Relaxed surfaces of BaTiS3 (P63cm)

Miller indices refer to the conventional cell with roughly a = 11.7 Å, c = 5.8 Å. A slab's termination, or an adsorbate's site, needn't be the most stable one. Unless it was free, the lattice is the bulk crystal's, which may come from another functional.

A (11-20) slab (12 Ba, 36 S and 12 Ti atoms), relaxed in r2SCAN:
60
Lattice="5.915 0 0 0 20.3626 0 0 0 25.6206" pbc="T T F"
S 1.784 0 7.937
S 1.354 6.793 7.942
S 1.354 13.57 7.942
Ba 1.563 3.387 8.318
Ba 1.386 10.181 8.336
Ba 1.563 16.976 8.318
S 4.827 1.722 8.849
S 4.224 5.067 8.847
S 4.222 8.507 8.815
S 4.222 11.855 8.815
S 4.224 15.296 8.847
S 4.827 18.641 8.849
Ti 3.503 0 9.578
Ti 5.537 6.8 9.565
Ti 5.537 13.563 9.565
Ti 0.525 0 10.012
Ti 2.604 6.775 10.017
Ti 2.604 13.588 10.017
S 1.891 1.652 10.884
S 1.258 5.116 10.884
S 1.255 8.437 10.9
S 1.255 11.926 10.9
S 1.258 15.246 10.884
S 1.891 18.71 10.884
S 4.775 0 11.716
S 4.292 6.802 11.708
S 4.292 13.56 11.708
Ba 4.475 3.408 11.814
Ba 4.403 10.181 11.787
Ba 4.475 16.955 11.814
Ba 1.446 0 13.833
Ba 1.518 6.773 13.806
Ba 1.518 13.589 13.806
S 1.335 3.379 13.913
S 1.818 10.181 13.904
S 1.335 16.983 13.913
S 4.213 1.745 14.72
S 4.215 5.065 14.736
S 4.848 8.529 14.736
S 4.848 11.834 14.736
S 4.215 15.298 14.736
S 4.213 18.618 14.72
Ti 5.561 3.407 15.604
Ti 3.483 10.181 15.609
Ti 5.561 16.956 15.604
Ti 0.545 10.181 16.042
Ti 2.579 3.382 16.056
Ti 2.579 16.981 16.056
S 1.264 1.674 16.806
S 1.267 5.115 16.774
S 1.869 8.46 16.771
S 1.869 11.903 16.771
S 1.267 15.248 16.774
S 1.264 18.689 16.806
Ba 4.344 0 17.285
Ba 4.52 6.794 17.303
Ba 4.52 13.568 17.303
S 4.312 3.389 17.678
S 4.742 10.181 17.684
S 4.312 16.974 17.678

A (10-10) slab (12 Ba, 36 S and 12 Ti atoms), relaxed in r2SCAN:
60
Lattice="5.915 0 0 0 11.7563 0 0 0 36.1583" pbc="T T F"
S 1.564 4.858 8.055
S 4.521 6.898 8.055
Ti 5.802 5.698 9.543
Ti 2.844 6.058 9.543
S 4.505 3.838 9.662
S 1.547 7.918 9.662
Ba 1.628 2.323 9.95
Ba 4.586 9.433 9.95
S 4.811 0.818 11.101
S 1.853 10.938 11.101
S 1.607 5.016 11.376
S 4.565 6.74 11.376
Ti 3.52 0.105 12.896
Ti 0.562 11.651 12.896
Ba 4.383 4.03 12.961
Ba 1.426 7.726 12.961
S 1.851 1.92 13.079
S 4.808 9.837 13.079
S 4.851 1.072 14.485
S 1.893 10.684 14.485
S 1.025 4.917 14.813
S 3.982 6.84 14.813
Ba 1.29 2.017 16.406
S 3.963 3.875 16.387
Ti 5.288 5.702 16.44
Ti 2.331 6.054 16.44
S 1.006 7.881 16.387
Ba 4.247 9.739 16.406
S 3.992 0.888 18.014
S 1.034 10.868 18.014
S 1.034 4.99 18.144
S 3.992 6.766 18.144
Ti 2.331 0.176 19.718
Ti 5.288 11.581 19.718
S 1.006 2.003 19.771
Ba 4.247 3.861 19.752
Ba 1.29 7.895 19.752
S 3.963 9.753 19.771
S 3.982 0.962 21.346
S 1.025 10.795 21.346
S 1.893 4.806 21.674
S 4.851 6.951 21.674
S 4.808 3.958 23.079
S 1.851 7.798 23.079
Ba 1.426 1.848 23.197
Ba 4.383 9.908 23.197
Ti 0.562 5.773 23.262
Ti 3.52 5.983 23.262
S 4.565 0.862 24.782
S 1.607 10.894 24.782
S 1.853 5.06 25.057
S 4.811 6.696 25.057
Ba 4.586 3.555 26.209
Ba 1.628 8.201 26.209
S 1.547 2.04 26.496
S 4.505 9.717 26.496
Ti 2.844 0.18 26.615
Ti 5.802 11.576 26.615
S 4.521 1.02 28.103
S 1.564 10.736 28.103

A (21-30) slab (18 Ba, 54 S and 18 Ti atoms), relaxed in r2SCAN with the first 46 atoms held:
90
Lattice="5.915 0 0 0 31.1044 0 0 0 29.8811" pbc="T T F"
Ba 4.477 3.725 12.383
Ba 1.52 14.089 12.36
S 4.169 19.219 12.365
Ti 2.491 24.439 12.375
Ti 5.449 24.439 12.375
S 1.998 29.642 12.359
S 4.956 0.366 12.992
S 1.998 10.743 13.041
S 1.211 26.281 12.98
S 4.169 15.932 13.053
Ba 1.52 7.383 13.65
S 4.956 12.571 13.674
Ti 2.491 17.774 13.658
Ti 5.449 17.774 13.658
S 1.211 22.994 13.668
Ba 4.477 28.124 13.673
S 1.211 4.046 14.326
S 4.956 9.281 14.307
S 1.211 19.595 14.322
S 4.169 24.774 14.285
Ti 0.706 11.109 14.941
Ti 3.664 11.109 14.941
S 1.211 16.288 14.903
Ba 4.477 21.472 14.917
Ba 1.52 0.745 14.964
S 4.169 5.93 14.978
S 4.169 2.622 15.559
S 1.998 12.936 15.574
S 4.169 18.171 15.556
S 1.211 28.547 15.596
Ti 2.491 4.443 16.223
Ti 5.449 4.443 16.223
S 1.998 9.647 16.207
Ba 4.477 14.834 16.231
Ba 1.52 25.198 16.208
S 4.169 30.327 16.213
S 1.211 6.286 16.828
S 4.956 11.474 16.84
S 1.998 21.852 16.889
S 4.169 27.04 16.901
S 1.211 2.999 17.516
Ba 4.477 8.129 17.521
Ba 1.52 18.492 17.498
S 4.956 23.679 17.523
Ti 2.491 28.883 17.506
Ti 5.449 28.883 17.506
S 1.481 6.141 7.96
S 4.459 8.059 8.609
Ba 1.61 3.051 8.95
S 4.402 4.653 9.148
S 1.912 30.652 9.088
Ti 5.719 6.399 9.638
S 4.951 1.404 9.816
Ti 2.758 6.802 9.752
Ba 1.599 27.477 10.163
S 1.528 8.599 10.479
S 1.25 24.041 10.481
S 4.93 29.195 10.522
Ti 3.36 31.001 10.757
S 4.184 25.923 11.132
S 1.505 5.278 11.152
Ba 4.551 9.745 11.176
Ti 0.384 31.082 11.245
Ba 1.344 20.842 11.478
S 2.034 1.723 11.716
S 4.49 6.835 11.707
S 1.242 17.391 11.735
S 4.202 22.563 11.758
S 4.199 4.827 18.146
S 1.245 30.759 18.124
S 1.532 15.383 18.174
S 4.991 20.494 18.165
Ba 4.301 1.376 18.403
Ti 3.341 22.24 18.636
Ba 1.593 12.473 18.705
S 4.463 16.94 18.729
S 1.226 27.399 18.749
Ti 0.402 22.321 19.124
S 4.486 13.619 19.402
S 1.973 24.126 19.359
S 4.208 29.281 19.4
Ba 4.556 25.844 19.718
Ti 5.715 15.415 20.129
S 1.993 20.813 20.065
Ti 2.761 15.818 20.243
S 1.444 17.564 20.733
S 4.87 22.67 20.793
Ba 4.567 19.167 20.932
S 1.502 14.158 21.272
S 4.439 16.077 21.921
